Relaxed structures from a DFT study of an O vacancy in amorphous Ga-Zn oxide (Ga:Zn = 1:2)

They can include metastable forms and reference structures, such as a clean host or a free molecule. Learned potentials proposed many of the starting structures, and made any amorphous part.

A periodic cell (Ga24O83Zn48, charge +2), relaxed in r2SCAN:
155
Lattice="12.5613 0 0 0 12.5613 0 0 0 12.5613" pbc="T T T"
Zn 0.389 4.046 0.051
Ga 6.852 11.126 0.219
O 4.755 2.84 0.338
O 2.237 12.213 0.328
O 5.337 12.122 0.416
O 11.343 10.953 0.52
O 6.544 9.355 0.603
Zn 6.464 3.819 0.673
O 7.483 1.994 0.76
O 10.607 7.365 0.971
O 0.836 7.795 1.004
Ga 9 6.501 1.057
O 8.263 11.807 1.123
O 9.165 4.635 1.298
Zn 0.65 11.651 1.374
Zn 3.802 11.829 1.535
Zn 3.295 2.573 1.554
Zn 4.984 9.051 1.63
Zn 10.857 3.782 1.695
Ga 9.967 11.458 1.661
O 12.443 5.021 1.765
Ga 12.097 6.859 1.956
Ga 7.999 0.938 2.197
O 4.814 7.303 2.185
O 9.949 0.682 2.262
O 6.566 4.728 2.325
O 0.401 0.815 2.417
Zn 1.652 8.998 2.408
O 3.574 10.096 2.407
O 8.317 7.267 2.632
Zn 6.454 6.614 2.681
O 3.546 0.814 2.768
Ga 8.214 4.19 2.858
O 0.738 10.579 2.896
O 2.157 3.024 3.057
O 10.127 10.319 3.081
O 6.714 0.031 3.195
Ga 11.37 1.178 3.297
O 8.011 2.456 3.41
Zn 0.469 4.132 3.399
Zn 8.771 9.038 3.396
Ga 1.85 1.19 3.484
O 11.369 3.014 3.494
Zn 3.782 7.05 3.741
O 12.01 7.235 3.716
O 2.102 7.863 3.875
Zn 5.031 0.737 4.004
O 6.991 9.601 4.06
Zn 11.822 10.845 4.075
O 9.254 4.843 4.205
O 4.36 5.35 4.436
Zn 3.676 10.112 4.354
Zn 3.018 4.052 4.451
Ga 6.832 11.373 4.543
Zn 8.757 6.541 4.738
O 11.282 0.14 4.823
O 1.311 5.003 4.84
O 6.753 6.727 4.893
Ga 0.947 6.809 4.905
O 4.984 11.48 5.038
Zn 10.328 3.533 5.13
Ga 7.455 2.576 5.196
Zn 11.263 8.348 5.17
O 4.521 8.471 5.239
O 1.602 0.943 5.262
O 9.334 8.338 5.341
O 5.858 1.734 5.39
Ga 6.348 8.472 5.359
Ga 5.658 5.421 5.677
O 12.197 9.918 5.719
Zn 9.573 0.354 5.912
O 9.072 2.24 5.942
O 8.008 11.776 5.889
O 6.882 4.14 6.118
O 3.333 3.361 6.281
O 12.082 6.922 6.269
O 2.748 10.214 6.303
Zn 12.447 0.592 6.443
O 2.188 7.079 6.463
Ga 2.455 1.792 6.673
Ga 3.377 8.435 6.732
O 11.178 4.035 6.804
Zn 5.095 2.511 6.928
Zn 2.818 5.231 6.894
Ga 0.941 10.223 6.947
Zn 4.218 11.56 6.868
O 9.104 6.276 7.023
Ga 8.79 8.155 7.144
O 6.996 8.614 7.089
Ga 10.92 5.808 7.19
O 4.763 5.736 7.315
O 3.824 0.835 7.447
O 10.732 0.875 7.474
Zn 7.238 11.464 7.585
Zn 7.933 4.834 7.659
O 0.999 1.9 7.759
O 0.438 11.771 7.805
Zn 10.074 2.647 8.049
Zn 0.697 7.059 7.953
Zn 0.236 3.649 8.076
O 1.464 5.124 8.271
O 4.224 8.444 8.326
O 1.083 8.954 8.304
O 5.517 11.479 8.37
Zn 5.998 7.691 8.602
Zn 10.736 12 8.609
O 5.411 3.093 8.697
O 9.438 8.742 8.726
O 8.513 3.452 8.764
O 11.545 6.37 8.826
O 8.7 11.593 8.815
Ga 5.125 4.876 8.935
Zn 1.209 0.451 9.115
O 6.76 5.824 9.239
Zn 4.663 0.656 9.287
O 11.475 3.29 9.439
Zn 7.083 2.73 9.746
Zn 3.111 8.765 9.849
Zn 12.558 9.542 9.753
Zn 2.024 5.6 10.04
Zn 10.325 7.498 9.967
Ga 9.043 10.134 9.98
Zn 5.699 10.381 10.001
O 10.907 10.764 10.008
O 2.89 0.43 10.249
O 6.519 8.609 10.19
O 3.858 4.958 10.259
Zn 11.284 4.973 10.317
Zn 8.044 0.216 10.354
O 6.228 1.107 10.401
O 9.624 5.866 10.74
O 2.123 7.433 10.668
O 0.149 0.79 10.802
Zn 11.201 1.989 10.828
Ga 7.858 5.527 10.795
O 3.964 10.185 10.838
O 9.374 1.4 10.916
O 1.054 10.604 10.966
O 7.368 11.054 10.99
O 11.829 8.262 11.057
Ga 2.671 11.366 11.229
O 0.426 5.489 11.331
O 7.326 3.9 11.447
Zn 11.996 11.659 11.39
O 9.112 9.027 11.502
Zn 3.709 3.697 11.569
Zn 1.743 1.295 11.797
Ga 0.698 7.331 11.782
Ga 7.35 8.418 11.783
Zn 8.963 2.787 12.197
Zn 5.878 1.278 12.314
O 7.599 6.666 12.347
O 2.076 3.032 12.491
O 11.138 3.131 12.464
Zn 10.816 9.06 12.544

A periodic cell (Ga24O83Zn48, charge +2), relaxed in HSE06:
155
Lattice="12.5613 0 0 0 12.5613 0 0 0 12.5613" pbc="T T T"
Zn 0.396 4.05 0.051
Ga 6.849 11.129 0.236
O 4.759 2.85 0.339
O 2.234 12.211 0.323
O 5.346 12.134 0.442
O 11.33 10.965 0.509
O 6.541 9.36 0.609
Zn 6.467 3.813 0.675
O 7.487 1.994 0.763
O 10.602 7.374 0.986
O 0.839 7.784 1
Ga 8.997 6.514 1.074
O 8.26 11.814 1.132
O 9.168 4.654 1.312
Zn 0.639 11.659 1.371
Zn 3.794 11.833 1.537
Zn 3.295 2.568 1.551
Zn 4.961 9.038 1.603
Zn 10.859 3.804 1.688
Ga 9.963 11.466 1.656
O 12.446 5.029 1.76
Ga 12.098 6.862 1.954
Ga 8 0.943 2.201
O 4.804 7.299 2.179
O 9.947 0.685 2.262
O 6.576 4.734 2.318
O 0.403 0.817 2.423
Zn 1.646 8.995 2.415
O 3.583 10.101 2.41
O 8.308 7.277 2.639
Zn 6.444 6.611 2.677
O 3.543 0.822 2.77
Ga 8.215 4.195 2.859
O 0.728 10.575 2.876
O 2.161 3.023 3.054
O 10.12 10.325 3.068
O 6.731 0.035 3.214
Ga 11.37 1.186 3.288
O 7.997 2.466 3.404
Zn 0.474 4.129 3.387
Zn 8.765 9.05 3.416
Ga 1.851 1.197 3.483
O 11.371 3.016 3.486
Zn 3.785 7.048 3.744
O 12.03 7.248 3.708
O 2.111 7.87 3.879
Zn 5.04 0.736 4.001
O 6.995 9.61 4.098
Zn 11.818 10.85 4.062
O 9.25 4.848 4.203
O 4.362 5.348 4.437
Zn 3.69 10.104 4.36
Zn 3.014 4.056 4.451
Ga 6.83 11.38 4.561
Zn 8.734 6.542 4.73
O 11.282 0.152 4.809
O 1.314 5.012 4.819
O 6.737 6.732 4.895
Ga 0.955 6.81 4.895
O 4.984 11.486 5.043
Zn 10.322 3.534 5.122
Ga 7.446 2.584 5.189
Zn 11.269 8.34 5.172
O 1.607 0.949 5.257
O 9.341 8.327 5.347
O 4.519 8.479 5.267
O 5.847 1.757 5.383
Ga 6.34 8.47 5.374
Ga 5.652 5.421 5.678
O 12.191 9.923 5.702
Zn 9.572 0.364 5.895
O 9.064 2.241 5.917
O 7.997 11.791 5.903
O 6.882 4.149 6.107
O 12.079 6.902 6.249
O 3.318 3.36 6.277
O 2.742 10.214 6.324
Zn 12.443 0.594 6.436
O 2.192 7.078 6.455
Ga 2.451 1.791 6.669
O 11.179 4.031 6.796
Ga 3.362 8.441 6.754
Zn 5.079 2.521 6.925
Zn 2.82 5.235 6.9
Ga 0.925 10.222 6.937
Zn 4.211 11.567 6.871
O 9.108 6.267 7.024
Ga 8.793 8.137 7.14
O 7.004 8.59 7.094
Ga 10.919 5.798 7.177
O 4.764 5.717 7.317
O 3.821 0.843 7.445
O 10.723 0.865 7.463
Zn 7.244 11.48 7.604
Zn 7.933 4.823 7.657
O 1.002 1.899 7.752
O 0.427 11.77 7.795
Zn 0.69 7.052 7.928
Zn 10.082 2.643 8.047
Zn 0.236 3.647 8.071
O 1.467 5.123 8.274
O 4.219 8.416 8.342
O 1.034 8.943 8.265
O 5.514 11.48 8.376
Zn 6.012 7.697 8.611
Zn 10.741 11.975 8.578
O 5.41 3.099 8.697
O 8.504 3.425 8.741
O 9.431 8.729 8.721
O 11.545 6.357 8.808
O 8.701 11.579 8.835
Ga 5.126 4.877 8.941
Zn 1.199 0.451 9.109
Zn 4.663 0.656 9.286
O 6.757 5.819 9.251
O 11.477 3.287 9.435
Zn 7.075 2.742 9.749
Zn 0.03 9.523 9.759
Zn 10.34 7.487 9.949
Zn 3.221 8.716 9.938
Zn 2.03 5.603 10.037
Ga 9.074 10.124 9.972
Zn 5.708 10.4 10.022
O 10.921 10.748 9.985
O 2.886 0.412 10.243
O 6.476 8.603 10.22
O 3.864 4.964 10.266
Zn 11.287 4.973 10.307
Zn 8.047 0.205 10.373
O 6.234 1.109 10.402
O 9.619 5.862 10.709
O 2.122 7.433 10.672
O 0.145 0.785 10.798
Zn 11.208 1.997 10.835
Ga 7.86 5.536 10.803
O 9.386 1.386 10.92
O 3.981 10.194 10.891
O 1.055 10.601 10.971
O 7.361 11.052 11.012
O 11.834 8.25 11.058
Ga 2.665 11.361 11.23
O 0.433 5.487 11.328
O 7.339 3.908 11.45
Zn 11.989 11.648 11.369
O 9.107 9.041 11.497
Zn 3.704 3.715 11.587
Zn 1.74 1.284 11.787
Ga 0.7 7.32 11.784
Ga 7.351 8.435 11.786
Zn 8.959 2.77 12.187
Zn 5.877 1.281 12.316
O 7.62 6.685 12.344
O 2.079 3.021 12.484
O 11.146 3.136 12.467
Zn 10.815 9.055 12.535

A periodic cell (Ga24O83Zn48, charge +2), relaxed in r2SCAN:
155
Lattice="12.5613 0 0 0 12.5613 0 0 0 12.5613" pbc="T T T"
O 7.467 6.634 0.04
O 4.755 2.741 0.128
Zn 0.461 4.034 0.1
Zn 10.821 8.978 0.115
Ga 9.219 6.093 0.317
Ga 6.943 11.006 0.348
O 5.396 11.982 0.345
Zn 6.497 3.586 0.496
O 2.264 12.125 0.466
O 6.498 9.254 0.623
O 7.569 1.793 0.669
O 2.879 9.407 0.662
O 11.414 10.868 0.783
O 0.531 7.801 1.009
O 10.346 7.281 1.125
O 9.187 4.472 1.22
Zn 4.659 9.037 1.247
Zn 3.309 2.684 1.431
O 8.317 11.619 1.379
Zn 6.143 6.385 1.487
Zn 0.732 11.591 1.617
Zn 3.92 11.927 1.592
Zn 10.867 3.63 1.713
O 12.351 4.995 1.773
Ga 10.046 11.403 1.943
Ga 11.909 6.798 2.015
O 4.662 7.287 1.95
O 6.545 4.647 2.09
Zn 1.725 8.871 2.14
Ga 7.969 0.88 2.255
O 9.939 0.673 2.425
O 0.375 0.767 2.539
O 3.584 0.983 2.704
O 4.441 10.403 2.717
Ga 8.178 4.274 2.793
O 2.154 3.135 3.004
O 6.535 0.08 3.137
O 1.279 10.635 3.209
O 7.993 2.516 3.37
Zn 0.47 4.191 3.423
Ga 11.371 1.191 3.464
Ga 1.897 1.306 3.46
O 11.372 3.039 3.55
O 10.427 10.487 3.478
Zn 3.955 7.209 3.69
O 12.067 7.33 3.739
Ga 5.885 11.011 3.73
O 2.214 8.043 3.822
O 9.285 5.039 4.05
Zn 4.97 0.9 4.087
O 7.093 9.743 4.188
O 4.397 5.434 4.341
Zn 3.034 10.307 4.258
Zn 12.202 11.024 4.282
Zn 3.044 4.149 4.414
Zn 8.924 10.326 4.678
O 1.344 5.127 4.804
Zn 8.795 6.617 4.926
Ga 1.042 6.948 4.863
O 11.4 0.257 5.044
O 6.876 6.827 4.997
O 4.612 11.648 4.964
Zn 10.282 3.68 5.098
O 1.675 0.989 5.224
Ga 7.483 2.573 5.163
O 4.604 8.494 5.192
Zn 11.319 8.469 5.173
Ga 6.409 8.548 5.384
O 5.923 1.734 5.465
O 9.391 8.479 5.484
Ga 5.69 5.515 5.572
O 6.97 4.236 5.893
O 12.304 9.97 5.869
O 9.096 2.355 5.991
O 8.394 11.629 5.972
Zn 9.649 0.451 6.143
O 3.335 3.415 6.257
O 12.114 7.023 6.309
O 2.199 7.167 6.431
O 2.743 10.2 6.36
Ga 2.455 1.829 6.643
Ga 3.478 8.459 6.641
Zn 12.454 0.646 6.692
O 11.178 4.141 6.794
Zn 4.236 11.58 6.845
Zn 5.04 2.467 6.945
Zn 2.818 5.299 6.885
O 9.115 6.34 7.026
Ga 1.018 10.304 7.121
O 4.782 5.746 7.233
Ga 10.947 5.914 7.196
Ga 8.796 8.232 7.245
O 7.023 8.765 7.15
O 3.812 0.867 7.466
Zn 7.853 4.848 7.454
Zn 7.272 11.312 7.453
O 10.739 1.015 7.713
O 1.018 2.026 7.756
O 0.734 11.911 7.921
Zn 0.728 7.146 7.967
Zn 10.159 2.843 8.089
Zn 0.307 3.773 8.071
O 1.482 5.282 8.319
O 4.201 8.396 8.297
O 5.558 11.443 8.329
O 5.735 3.223 8.506
O 1.055 9.02 8.486
Zn 5.997 7.771 8.623
O 9.417 8.755 8.841
O 8.606 3.793 8.879
Ga 5.154 4.91 8.86
O 11.455 6.427 8.887
O 8.595 11.548 8.88
O 6.819 5.866 9.123
Zn 10.412 12.388 9.095
Zn 1.412 0.638 9.22
Zn 4.588 0.488 9.317
O 11.544 3.408 9.473
Zn 2.901 8.933 9.621
Zn 7.111 2.636 9.701
Zn 12.402 9.644 9.852
Zn 2.214 5.654 10.117
Zn 10.294 7.545 10.066
Ga 8.993 10.136 10.102
Zn 5.63 10.379 10.051
O 3.887 4.706 10.156
Ga 8.128 5.066 10.242
O 10.808 10.864 10.208
O 6.21 1.064 10.341
O 3.029 1.25 10.279
O 6.446 8.618 10.266
Zn 7.939 0.163 10.361
Zn 11.504 5.09 10.35
O 3.729 10.515 10.459
O 9.494 1.286 10.65
O 2.197 7.506 10.689
Zn 11.376 2.025 10.797
O 0.192 0.706 10.855
O 9.632 5.834 11.021
Zn 3.575 3.032 11.059
O 11.79 8.224 11.126
O 7.437 10.995 11.11
O 0.917 10.473 11.21
O 7.515 3.751 11.363
O 0.536 5.521 11.401
O 9.117 8.863 11.537
Zn 11.988 11.653 11.608
Ga 0.763 7.395 11.791
Ga 7.327 8.326 11.827
Zn 1.808 1.083 11.914
Ga 2.584 10.598 11.888
Zn 9.083 2.544 12.162
Zn 5.823 1.139 12.271
O 2.018 2.93 12.485
O 11.13 3.049 12.455

A periodic cell (Ga24O83Zn48, charge +2), relaxed in HSE06:
155
Lattice="12.5613 0 0 0 12.5613 0 0 0 12.5613" pbc="T T T"
O 7.471 6.648 0.033
O 4.763 2.738 0.128
Zn 0.47 4.04 0.106
Zn 10.818 8.977 0.109
Ga 9.215 6.103 0.312
Ga 6.951 11.002 0.358
O 5.412 11.983 0.354
Zn 6.505 3.578 0.494
O 2.265 12.124 0.456
O 6.503 9.254 0.623
O 7.579 1.787 0.67
O 2.884 9.424 0.68
O 11.404 10.877 0.783
O 0.53 7.791 1.007
O 10.348 7.281 1.124
O 9.188 4.495 1.226
Zn 4.662 9.033 1.259
Zn 3.315 2.684 1.431
O 8.323 11.621 1.383
Zn 6.142 6.388 1.47
Zn 0.742 11.595 1.62
Zn 3.923 11.925 1.585
Zn 10.863 3.652 1.714
O 12.353 5 1.772
O 4.656 7.278 1.94
Ga 10.049 11.41 1.947
Ga 11.908 6.801 2.016
O 6.551 4.655 2.075
Zn 1.726 8.857 2.143
Ga 7.972 0.88 2.257
O 9.938 0.676 2.432
O 0.379 0.765 2.549
O 3.583 0.983 2.699
O 4.449 10.409 2.722
Ga 8.173 4.277 2.787
O 2.16 3.132 3.005
O 6.55 0.07 3.144
O 1.281 10.633 3.207
O 7.98 2.524 3.363
Zn 0.475 4.182 3.412
Ga 11.375 1.196 3.461
Ga 1.904 1.309 3.456
O 11.373 3.039 3.546
O 10.423 10.501 3.481
Zn 3.956 7.195 3.684
O 12.066 7.325 3.737
Ga 5.889 11.007 3.735
O 2.211 8.017 3.815
Zn 4.982 0.889 4.08
O 9.267 5.036 4.053
O 7.086 9.74 4.203
Zn 3.036 10.325 4.256
Zn 12.201 11.026 4.286
Zn 3.033 4.154 4.422
O 4.397 5.426 4.351
Zn 8.919 10.321 4.686
O 1.334 5.122 4.796
Zn 8.783 6.62 4.923
Ga 1.042 6.936 4.854
O 11.409 0.269 5.04
O 6.867 6.82 4.994
O 4.621 11.647 4.966
Zn 10.277 3.679 5.093
O 1.695 0.993 5.215
Ga 7.477 2.588 5.155
O 4.603 8.481 5.194
Zn 11.323 8.465 5.179
O 5.91 1.769 5.445
Ga 6.403 8.537 5.385
O 9.396 8.477 5.491
Ga 5.686 5.513 5.579
O 6.961 4.238 5.911
O 12.312 9.968 5.867
O 9.088 2.355 5.971
O 8.399 11.633 5.979
Zn 9.654 0.46 6.13
O 3.319 3.42 6.262
O 12.111 7.013 6.303
O 2.195 7.163 6.423
O 2.744 10.195 6.357
Ga 2.452 1.83 6.638
Ga 3.471 8.455 6.632
Zn 12.448 0.645 6.702
O 11.17 4.146 6.795
Zn 4.228 11.59 6.844
Zn 5.031 2.49 6.931
Zn 2.823 5.306 6.901
O 9.119 6.342 7.021
O 7.022 8.733 7.145
Ga 1.023 10.304 7.117
O 4.787 5.73 7.244
Ga 10.944 5.915 7.193
Ga 8.794 8.227 7.242
O 3.812 0.879 7.457
Zn 7.856 4.86 7.46
Zn 7.277 11.336 7.46
O 10.732 1.014 7.712
O 1.018 2.032 7.745
O 0.759 11.915 7.905
Zn 0.723 7.149 7.951
Zn 10.169 2.847 8.092
Zn 0.307 3.777 8.068
O 1.481 5.288 8.329
O 4.189 8.38 8.286
O 5.556 11.451 8.328
O 5.705 3.207 8.523
O 1.053 9.022 8.479
Zn 5.991 7.775 8.625
O 9.407 8.751 8.837
O 8.603 3.79 8.876
Ga 5.157 4.902 8.872
O 11.447 6.43 8.88
O 8.586 11.544 8.895
O 6.819 5.85 9.136
Zn 10.384 12.404 9.109
Zn 1.41 0.651 9.213
Zn 4.599 0.524 9.302
O 11.55 3.412 9.476
Zn 2.905 8.921 9.619
Zn 7.101 2.644 9.701
Zn 12.412 9.638 9.859
Zn 2.221 5.663 10.123
Zn 10.287 7.546 10.065
Ga 9.002 10.131 10.098
Zn 5.62 10.383 10.052
O 3.891 4.715 10.167
Ga 8.133 5.055 10.242
O 10.809 10.859 10.197
O 6.225 1.061 10.343
O 3.032 1.263 10.27
Zn 11.508 5.101 10.339
O 6.431 8.618 10.269
Zn 7.939 0.147 10.386
O 3.721 10.495 10.474
O 9.51 1.264 10.65
O 2.191 7.508 10.701
O 0.192 0.705 10.85
Zn 11.389 2.037 10.808
O 9.626 5.833 11.02
Zn 3.576 3.04 11.072
O 11.788 8.215 11.125
O 7.447 10.979 11.124
O 0.91 10.465 11.226
O 7.529 3.743 11.361
O 0.534 5.518 11.403
O 9.114 8.858 11.528
Zn 11.98 11.648 11.596
Ga 0.756 7.387 11.793
Ga 7.324 8.336 11.82
Zn 1.814 1.08 11.898
Ga 2.576 10.588 11.894
Zn 9.092 2.525 12.157
Zn 5.827 1.137 12.272
O 2.022 2.924 12.491
O 11.129 3.041 12.467

A periodic cell (Ga24O83Zn48, charge +2), relaxed in r2SCAN:
155
Lattice="12.5613 0 0 0 12.5613 0 0 0 12.5613" pbc="T T T"
Zn 0.432 4.037 0.108
Zn 6.479 3.46 0.401
O 2.164 12.164 0.365
O 7.568 1.651 0.464
O 6.524 9.097 0.533
Ga 6.805 10.884 0.713
O 11.43 10.864 0.733
Ga 8.819 6.359 0.93
O 0.595 7.805 0.952
O 10.341 7.387 1.111
Zn 4.735 8.857 1.108
O 3.081 9.813 1.052
O 9.059 4.505 1.171
Zn 3.365 2.63 1.319
O 8.36 11.574 1.328
Zn 0.604 11.668 1.546
Zn 10.742 3.74 1.704
O 12.293 5.033 1.748
Zn 3.611 11.72 1.709
Ga 11.906 6.846 1.948
Ga 10.082 11.348 1.92
O 4.459 7.282 2.011
O 5.46 11.167 1.98
Ga 8.17 0.91 2.06
O 6.287 4.321 2.062
Zn 5.884 6.153 2.226
Zn 1.617 8.918 2.162
O 10.069 0.637 2.29
O 0.34 0.835 2.475
O 3.524 0.911 2.522
O 7.816 6.567 2.479
Ga 8.019 4.361 2.783
O 2.207 3.22 2.884
O 8.109 2.52 3.094
O 1.269 10.735 3.148
Ga 1.869 1.417 3.262
Ga 11.358 1.244 3.445
Zn 0.442 4.229 3.394
O 11.359 3.079 3.522
O 10.445 10.502 3.492
O 7.296 0.149 3.613
O 12.156 7.462 3.635
Ga 6.099 11.297 3.728
Zn 3.88 7.348 3.817
O 2.195 8.279 3.92
O 9.151 4.935 4.149
Zn 3.158 4.272 4.24
O 7.063 9.835 4.233
O 4.545 5.567 4.257
Zn 8.637 6.785 4.288
Zn 12.194 11.07 4.296
Zn 4.256 0.787 4.406
Zn 2.734 10.213 4.464
Ga 7.398 1.787 4.647
O 1.456 5.239 4.617
Zn 8.944 10.289 4.697
O 4.487 11.403 4.698
Ga 1.024 7.009 4.856
O 11.518 0.296 5.031
O 2.283 0.967 4.975
Zn 10.044 3.519 5.072
Zn 11.293 8.452 5.119
O 5.686 1.675 5.232
O 6.928 6.924 5.255
O 9.378 8.375 5.324
O 4.604 8.511 5.294
Ga 6.404 8.655 5.455
O 8.895 2.029 5.676
Ga 5.71 5.62 5.661
O 12.419 9.895 5.789
O 6.742 4.147 5.943
O 3.394 3.492 6.088
Zn 9.633 0.329 6.164
O 12.118 6.963 6.199
O 8.647 11.312 6.278
O 2.206 7.16 6.427
Ga 2.569 1.903 6.542
O 2.756 10.173 6.465
Zn 5.326 2.919 6.619
O 11.124 3.988 6.709
Zn 12.35 0.635 6.805
Zn 2.837 5.267 6.843
Ga 3.502 8.411 6.757
Zn 4.228 11.522 6.842
Ga 10.964 5.787 7.054
O 9.172 6.25 7.092
Ga 8.8 8.064 7.088
Zn 8.021 4.696 7.202
O 7.108 8.856 7.198
Ga 0.996 10.265 7.159
O 4.719 5.797 7.265
O 3.745 0.778 7.375
O 1.039 2.014 7.532
Zn 7.33 11.044 7.61
O 10.645 0.968 7.733
Zn 0.733 7.043 7.919
O 0.748 11.894 7.902
Zn 0.305 3.733 8.05
Zn 10.184 2.809 8.165
O 5.567 11.419 8.236
O 1.563 5.167 8.28
O 4.251 8.392 8.387
O 5.443 3.163 8.515
O 1.094 8.94 8.471
O 8.575 3.664 8.666
O 11.651 6.199 8.728
Zn 6.076 7.855 8.714
O 9.603 8.629 8.651
Ga 5.12 4.95 8.894
Zn 4.732 1.036 9.012
Zn 1.541 0.652 9.084
Zn 10.235 12.501 9.241
O 6.668 5.975 9.289
O 8.433 11.446 9.256
Zn 7.158 2.763 9.501
O 11.641 3.233 9.478
Zn 2.91 8.823 9.684
Zn 10.399 7.277 9.777
Zn 12.462 9.538 9.83
Ga 9.287 9.962 9.885
O 10.972 10.835 10.006
O 6.325 1.177 10.103
Zn 2.142 5.586 10.119
O 6.693 9.038 10.106
Zn 5.518 10.642 10.058
O 3.047 1.337 10.159
O 3.885 4.79 10.239
Zn 11.377 4.905 10.362
Ga 7.913 5.427 10.604
O 3.689 10.341 10.62
Zn 7.876 0.101 10.69
O 9.69 5.768 10.713
O 2.171 7.44 10.742
O 0.256 0.605 10.765
O 9.555 1.14 10.762
Zn 11.441 1.93 10.906
Zn 3.571 3.077 10.992
O 11.681 8.133 11.017
O 7.486 3.768 11.288
O 0.463 5.47 11.349
O 0.861 10.163 11.412
Zn 12.046 11.57 11.515
Ga 7.4 8.418 11.649
O 9.054 9.293 11.59
Ga 0.653 7.334 11.723
O 6.349 11.708 11.703
Zn 1.837 1.137 11.791
Zn 5.816 1.014 12.014
Zn 9.072 2.701 12.042
Ga 2.517 10.558 11.962
O 7.595 6.64 12.087
O 2.012 2.956 12.442
O 11.103 3.08 12.442
O 4.756 2.511 12.541
Zn 10.765 8.972 12.555

A periodic cell (Ga24O83Zn48, charge +2), relaxed in HSE06:
155
Lattice="12.5613 0 0 0 12.5613 0 0 0 12.5613" pbc="T T T"
O 4.763 2.515 -0.001
Zn 0.434 4.043 0.108
Zn 6.481 3.463 0.415
O 2.167 12.161 0.363
O 7.571 1.653 0.469
O 6.517 9.108 0.52
Ga 6.803 10.889 0.712
O 11.425 10.877 0.732
Ga 8.832 6.378 0.952
O 0.61 7.789 0.952
O 3.083 9.814 1.045
O 10.361 7.39 1.111
Zn 4.726 8.842 1.083
O 9.066 4.533 1.194
Zn 3.366 2.629 1.336
O 8.358 11.572 1.33
Zn 0.609 11.668 1.552
Zn 10.744 3.749 1.693
O 12.295 5.036 1.746
Zn 3.617 11.722 1.705
Ga 11.919 6.847 1.95
Ga 10.081 11.354 1.918
O 4.468 7.282 2.011
O 5.464 11.174 1.976
Ga 8.167 0.903 2.061
O 6.308 4.362 2.058
Zn 5.931 6.201 2.205
Zn 1.632 8.909 2.161
O 10.064 0.637 2.293
O 0.343 0.829 2.489
O 3.517 0.91 2.525
O 7.833 6.633 2.478
Ga 8.023 4.348 2.785
O 2.204 3.209 2.899
O 8.081 2.512 3.084
O 1.27 10.727 3.145
Ga 1.87 1.41 3.271
Ga 11.356 1.242 3.441
Zn 0.442 4.221 3.385
O 11.355 3.072 3.512
O 10.439 10.511 3.486
O 7.284 0.143 3.604
O 12.164 7.457 3.634
Ga 6.096 11.287 3.724
Zn 3.887 7.338 3.817
O 2.201 8.268 3.918
O 9.128 4.933 4.15
O 7.054 9.831 4.241
Zn 3.142 4.269 4.259
O 4.523 5.565 4.289
Zn 8.624 6.786 4.293
Zn 12.188 11.064 4.296
Zn 4.258 0.782 4.41
Zn 2.73 10.202 4.47
Ga 7.394 1.772 4.639
O 1.443 5.236 4.612
Zn 8.938 10.278 4.696
O 4.489 11.403 4.689
Ga 1.029 7.001 4.851
O 11.526 0.3 5.023
O 2.29 0.976 4.98
Zn 10.042 3.517 5.059
Zn 11.302 8.446 5.123
O 5.687 1.686 5.222
O 6.913 6.923 5.249
O 9.386 8.373 5.331
O 4.603 8.509 5.3
Ga 6.399 8.651 5.459
O 8.898 2.017 5.644
Ga 5.702 5.624 5.671
O 12.422 9.897 5.792
O 6.733 4.163 5.969
O 3.387 3.491 6.104
Zn 9.643 0.329 6.152
O 12.118 6.954 6.19
O 8.642 11.32 6.264
O 2.206 7.159 6.418
Ga 2.573 1.9 6.548
O 2.755 10.171 6.467
Zn 5.325 2.93 6.613
O 11.121 3.995 6.698
Zn 12.354 0.631 6.804
Ga 3.495 8.412 6.753
Zn 2.846 5.275 6.859
Zn 4.228 11.528 6.855
Ga 10.963 5.787 7.049
O 9.176 6.253 7.086
Ga 8.805 8.062 7.086
Zn 8.019 4.707 7.224
O 7.112 8.833 7.195
Ga 0.999 10.266 7.158
O 4.725 5.787 7.284
O 3.759 0.789 7.375
O 1.043 2.016 7.527
Zn 7.339 11.032 7.605
O 10.648 0.956 7.726
Zn 0.729 7.046 7.902
O 0.763 11.896 7.893
Zn 0.31 3.735 8.043
Zn 10.197 2.804 8.148
O 5.575 11.376 8.221
O 1.561 5.175 8.283
O 4.236 8.367 8.382
O 5.437 3.161 8.522
O 1.091 8.942 8.464
O 8.575 3.625 8.642
O 9.603 8.625 8.648
O 11.65 6.2 8.715
Zn 6.067 7.853 8.717
Ga 5.12 4.943 8.91
Zn 4.706 1.112 9.026
Zn 1.518 0.667 9.09
Zn 10.224 12.492 9.231
O 6.664 5.962 9.312
O 8.441 11.428 9.253
Zn 7.156 2.769 9.507
O 11.643 3.237 9.468
Zn 2.915 8.817 9.686
Zn 10.405 7.275 9.77
Zn 12.477 9.531 9.841
Ga 9.307 9.957 9.879
O 10.981 10.83 9.995
O 6.322 1.177 10.102
Zn 2.148 5.596 10.117
O 6.671 9.022 10.117
Zn 5.509 10.637 10.051
O 3.03 1.366 10.163
O 3.883 4.789 10.247
Zn 11.376 4.909 10.348
Ga 7.908 5.436 10.63
O 3.681 10.336 10.628
Zn 7.864 0.086 10.667
O 9.681 5.764 10.682
O 2.166 7.442 10.75
O 0.249 0.615 10.772
O 9.554 1.124 10.753
Zn 11.432 1.939 10.896
Zn 3.561 3.094 11.036
O 11.688 8.126 11.018
O 7.493 3.772 11.296
O 0.461 5.466 11.347
O 0.858 10.174 11.418
Zn 12.038 11.571 11.506
Ga 7.403 8.426 11.649
O 9.057 9.29 11.576
Ga 0.652 7.321 11.727
O 6.352 11.712 11.707
Zn 1.832 1.137 11.792
Zn 5.834 1.027 12.012
Zn 9.068 2.674 12.028
Ga 2.512 10.557 11.965
O 7.617 6.655 12.1
O 11.095 3.077 12.439
O 2.011 2.95 12.463
Zn 10.765 8.97 12.548
